Relaxed surfaces of Zn2BeSi3As6 (Pna21)

Miller indices refer to the conventional cell with roughly a = 19.9 Å, b = 7.8 Å, c = 6.4 Å. A slab's termination, or an adsorbate's site, needn't be the most stable one. Unless it was free, the lattice is the bulk crystal's, which may come from another functional.

A (010) slab with H added as an adsorbate (24 As, 4 Be, 1 H, 12 Si and 8 Zn atoms, net moment 1 μB), relaxed in r2SCAN with the first 24 atoms held:
49
Lattice="6.3755 0 0 0 19.9834 0 0 0 19.8752" pbc="T T F"
As 4.036 10.578 5.513
As 4.05 16.924 5.458
As 4.053 3.471 5.617
As 0.71 6.023 5.578
As 0.724 19.391 5.63
As 0.964 12.795 5.843
Zn 3.041 5.578 6.102
Zn 3.076 18.999 6.179
Si 6.127 4.019 6.251
Si 6.124 10.874 6.273
Si 6.077 17.406 6.265
Be 3.113 12.367 6.367
Si 0.081 0.466 7.646
As 0.998 2.659 7.64
Be 3.315 2.701 7.616
Si 0.043 7.118 7.569
As 4.044 7.175 7.62
As 0.847 9.355 7.599
Zn 3.317 9.517 7.598
Zn 3.297 16.115 7.658
As 4.058 0.579 7.758
Si 0.073 13.832 7.775
As 4.048 13.784 7.785
As 0.811 16.109 7.846
As 3.979 3.844 9.48
Zn 0.045 3.91 9.635
Si 3.291 6.124 9.598
As 0.887 6.202 9.587
As 0.875 19.388 9.597
As 4.174 17.322 9.725
Si 3.271 19.523 9.744
Zn 0.133 10.464 9.781
As 4.038 10.625 9.778
As 0.856 12.807 9.755
Si 3.232 12.862 9.806
Be 0.111 17.267 9.756
Be 6.314 7.609 11.003
Si 2.948 9.096 11.101
Si 2.934 15.965 11.121
Zn 6.125 0.763 11.274
Zn 6.227 14.398 11.277
Si 3.22 2.751 11.446
As 4.168 7.177 11.532
As 0.895 2.817 11.61
As 3.819 0.489 11.814
As 3.893 13.962 11.798
As 0.857 16.51 11.757
As 0.86 9.397 11.861
H 3.78 3.477 12.619

A (010) slab with H added as an adsorbate (24 As, 4 Be, 1 H, 12 Si and 8 Zn atoms, net moment 1 μB), relaxed in r2SCAN with the first 24 atoms held:
49
Lattice="6.3755 0 0 0 19.9834 0 0 0 19.8752" pbc="T T F"
As 4.036 10.578 5.513
As 4.05 16.924 5.458
As 4.053 3.471 5.617
As 0.71 6.023 5.578
As 0.724 19.391 5.63
As 0.964 12.795 5.843
Zn 3.041 5.578 6.102
Zn 3.076 18.999 6.179
Si 6.127 4.019 6.251
Si 6.124 10.874 6.273
Si 6.077 17.406 6.265
Be 3.113 12.367 6.367
Si 0.081 0.466 7.646
As 0.998 2.659 7.64
Be 3.315 2.701 7.616
Si 0.043 7.118 7.569
As 4.044 7.175 7.62
As 0.847 9.355 7.599
Zn 3.317 9.517 7.598
Zn 3.297 16.115 7.658
As 4.058 0.579 7.758
Si 0.073 13.832 7.775
As 4.048 13.784 7.785
As 0.811 16.109 7.846
As 4 3.871 9.528
Si 3.263 6.149 9.6
As 0.862 6.198 9.589
As 0.886 19.414 9.619
Zn 0.109 3.868 9.716
As 0.859 12.805 9.747
Be 0.064 17.326 9.677
As 4.159 17.292 9.699
Si 3.289 19.501 9.729
Zn 0.121 10.463 9.775
As 4.029 10.634 9.771
Si 3.237 12.878 9.822
Be 6.301 7.615 11.007
Si 2.893 2.574 11.11
Si 2.939 9.11 11.097
Zn 6.263 0.994 11.187
Zn 6.131 14.23 11.347
As 4.153 7.187 11.532
Si 3.247 16.14 11.545
As 0.894 16.322 11.498
As 3.917 0.59 11.746
As 0.865 3.061 11.917
As 0.849 9.404 11.858
As 3.832 13.886 11.88
H 0.573 17.14 12.718

A (010) slab with H added as an adsorbate (24 As, 4 Be, 1 H, 12 Si and 8 Zn atoms, net moment 1 μB), relaxed in r2SCAN with the first 24 atoms held:
49
Lattice="6.3755 0 0 0 19.9834 0 0 0 19.8752" pbc="T T F"
As 4.036 10.578 5.513
As 4.05 16.924 5.458
As 4.053 3.471 5.617
As 0.71 6.023 5.578
As 0.724 19.391 5.63
As 0.964 12.795 5.843
Zn 3.041 5.578 6.102
Zn 3.076 18.999 6.179
Si 6.127 4.019 6.251
Si 6.124 10.874 6.273
Si 6.077 17.406 6.265
Be 3.113 12.367 6.367
Si 0.081 0.466 7.646
As 0.998 2.659 7.64
Be 3.315 2.701 7.616
Si 0.043 7.118 7.569
As 4.044 7.175 7.62
As 0.847 9.355 7.599
Zn 3.317 9.517 7.598
Zn 3.297 16.115 7.658
As 4.058 0.579 7.758
Si 0.073 13.832 7.775
As 4.048 13.784 7.785
As 0.811 16.109 7.846
As 3.971 3.853 9.5
Zn 0.038 3.934 9.6
Si 3.286 6.137 9.601
As 0.883 6.216 9.591
As 0.87 19.394 9.606
Be 0.121 17.275 9.748
As 4.181 17.329 9.726
Si 3.267 19.529 9.745
Zn 0.132 10.468 9.778
As 4.038 10.628 9.778
As 0.857 12.81 9.756
Si 3.232 12.865 9.806
Be 6.308 7.623 11.007
Si 2.943 9.107 11.104
Si 2.938 15.967 11.114
Zn 6.141 0.772 11.269
Zn 6.226 14.407 11.272
Si 3.246 2.767 11.47
As 4.161 7.186 11.535
As 0.905 2.84 11.593
As 3.835 0.515 11.82
As 3.895 13.964 11.796
As 0.863 16.514 11.752
As 0.855 9.407 11.867
H 0.559 3.668 12.798

A (010) slab with H added as an adsorbate (24 As, 4 Be, 1 H, 12 Si and 8 Zn atoms, net moment 1 μB), relaxed in r2SCAN with the first 24 atoms held:
49
Lattice="6.3755 0 0 0 19.9834 0 0 0 19.8752" pbc="T T F"
As 4.036 10.578 5.513
As 4.05 16.924 5.458
As 4.053 3.471 5.617
As 0.71 6.023 5.578
As 0.724 19.391 5.63
As 0.964 12.795 5.843
Zn 3.041 5.578 6.102
Zn 3.076 18.999 6.179
Si 6.127 4.019 6.251
Si 6.124 10.874 6.273
Si 6.077 17.406 6.265
Be 3.113 12.367 6.367
Si 0.081 0.466 7.646
As 0.998 2.659 7.64
Be 3.315 2.701 7.616
Si 0.043 7.118 7.569
As 4.044 7.175 7.62
As 0.847 9.355 7.599
Zn 3.317 9.517 7.598
Zn 3.297 16.115 7.658
As 4.058 0.579 7.758
Si 0.073 13.832 7.775
As 4.048 13.784 7.785
As 0.811 16.109 7.846
As 3.94 3.86 9.494
As 0.865 6.148 9.594
Si 3.276 6.138 9.596
As 0.886 19.464 9.636
Zn 0.003 3.808 9.652
As 4.179 17.354 9.726
Zn 0.129 10.466 9.781
As 4.036 10.626 9.775
As 0.858 12.807 9.755
Si 3.233 12.865 9.808
Be 0.117 17.322 9.771
Si 3.285 19.566 9.756
Zn 6.164 1.173 10.988
Be 6.307 7.576 11.007
Si 2.951 9.092 11.098
Si 2.946 15.98 11.113
Zn 6.229 14.41 11.267
Si 3.194 2.827 11.47
As 4.156 7.166 11.538
As 0.867 16.516 11.745
As 3.934 0.631 11.776
As 0.855 9.374 11.843
As 3.897 13.972 11.793
As 0.935 3.333 11.966
H 0.653 1.97 12.651

A (010) slab (24 As, 4 Be, 12 Si and 8 Zn atoms), relaxed in r2SCAN with the first 24 atoms held:
48
Lattice="6.3755 0 0 0 19.9834 0 0 0 19.8752" pbc="T T F"
As 4.036 10.578 5.513
As 4.05 16.924 5.458
As 4.053 3.471 5.617
As 0.71 6.023 5.578
As 0.724 19.391 5.63
As 0.964 12.795 5.843
Zn 3.041 5.578 6.102
Zn 3.076 18.999 6.179
Si 6.127 4.019 6.251
Si 6.124 10.874 6.273
Si 6.077 17.406 6.265
Be 3.113 12.367 6.367
Si 0.081 0.466 7.646
As 0.998 2.659 7.64
Be 3.315 2.701 7.616
Si 0.043 7.118 7.569
As 4.044 7.175 7.62
As 0.847 9.355 7.599
Zn 3.317 9.517 7.598
Zn 3.297 16.115 7.658
As 4.058 0.579 7.758
Si 0.073 13.832 7.775
As 4.048 13.784 7.785
As 0.811 16.109 7.846
As 3.999 3.873 9.533
As 0.863 6.201 9.591
Si 3.264 6.152 9.602
As 0.872 19.4 9.615
Zn 0.11 3.871 9.715
As 4.187 17.323 9.732
Si 3.269 19.516 9.729
Zn 0.131 10.467 9.78
As 4.036 10.63 9.777
As 0.856 12.809 9.756
Si 3.231 12.866 9.805
Be 0.128 17.278 9.755
Be 6.304 7.62 11.006
Si 2.887 2.572 11.108
Si 2.937 9.111 11.104
Si 2.937 15.965 11.122
Zn 6.256 0.97 11.191
Zn 6.229 14.407 11.274
As 4.156 7.192 11.532
As 3.908 0.589 11.748
As 3.897 13.963 11.796
As 0.863 16.514 11.757
As 0.854 3.046 11.91
As 0.849 9.407 11.867

A (010) slab (24 As, 4 Be, 12 Si and 8 Zn atoms), relaxed in HSE06+D4 with the first 24 atoms held:
48
Lattice="6.3755 0 0 0 19.9834 0 0 0 19.8752" pbc="T T F"
As 4.036 10.578 5.513
As 4.05 16.924 5.458
As 4.053 3.471 5.617
As 0.71 6.023 5.578
As 0.724 19.391 5.63
As 0.964 12.795 5.843
Zn 3.041 5.578 6.102
Zn 3.076 18.999 6.179
Si 6.127 4.019 6.251
Si 6.124 10.874 6.273
Si 6.077 17.406 6.265
Be 3.113 12.367 6.367
Si 0.081 0.466 7.646
As 0.998 2.659 7.64
Be 3.315 2.701 7.616
Si 0.043 7.118 7.569
As 4.044 7.175 7.62
As 0.847 9.355 7.599
Zn 3.317 9.517 7.598
Zn 3.297 16.115 7.658
As 4.058 0.579 7.758
Si 0.073 13.832 7.775
As 4.048 13.784 7.785
As 0.811 16.109 7.846
As 3.988 3.88 9.484
Si 3.257 6.147 9.575
As 0.866 6.203 9.57
As 0.874 19.391 9.589
Zn 0.096 3.875 9.681
As 0.858 12.805 9.734
Be 0.126 17.286 9.706
As 4.203 17.344 9.703
Si 3.263 19.515 9.704
Zn 0.123 10.464 9.751
As 4.03 10.645 9.762
Si 3.223 12.867 9.783
Si 2.871 2.568 11.036
Be 6.306 7.632 10.955
Si 2.925 9.097 11.033
Si 2.932 15.97 11.039
Zn 6.259 0.975 11.167
Zn 6.232 14.422 11.238
As 4.164 7.196 11.481
As 3.891 0.595 11.707
As 0.874 16.543 11.693
As 0.853 9.397 11.833
As 3.885 13.98 11.752
As 0.865 3.064 11.875

A (010) slab with H added as an adsorbate (24 As, 4 Be, 1 H, 12 Si and 8 Zn atoms, net moment 1 μB), relaxed in HSE06+D4 with the first 24 atoms held:
49
Lattice="6.3755 0 0 0 19.9834 0 0 0 19.8752" pbc="T T F"
As 4.036 10.578 5.513
As 4.05 16.924 5.458
As 4.053 3.471 5.617
As 0.71 6.023 5.578
As 0.724 19.391 5.63
As 0.964 12.795 5.843
Zn 3.041 5.578 6.102
Zn 3.076 18.999 6.179
Si 6.127 4.019 6.251
Si 6.124 10.874 6.273
Si 6.077 17.406 6.265
Be 3.113 12.367 6.367
Si 0.081 0.466 7.646
As 0.998 2.659 7.64
Be 3.315 2.701 7.616
Si 0.043 7.118 7.569
As 4.044 7.175 7.62
As 0.847 9.355 7.599
Zn 3.317 9.517 7.598
Zn 3.297 16.115 7.658
As 4.058 0.579 7.758
Si 0.073 13.832 7.775
As 4.048 13.784 7.785
As 0.811 16.109 7.846
As 3.959 3.85 9.446
Zn 0.022 3.942 9.588
Si 3.285 6.123 9.572
As 0.892 6.221 9.573
As 0.883 19.368 9.564
As 0.858 12.808 9.736
Be 0.114 17.268 9.703
As 4.194 17.343 9.698
Si 3.268 19.522 9.72
Zn 0.125 10.465 9.751
As 4.032 10.644 9.762
Si 3.223 12.866 9.783
Be 6.309 7.636 10.955
Si 2.93 9.092 11.03
Si 2.929 15.972 11.039
Zn 6.225 14.426 11.235
Zn 6.124 0.718 11.255
Si 3.226 2.744 11.401
As 0.9 2.798 11.53
As 4.17 7.191 11.481
As 0.869 16.545 11.698
As 3.801 0.485 11.786
As 0.86 9.399 11.834
As 3.88 13.981 11.752
H 3.773 3.482 12.573
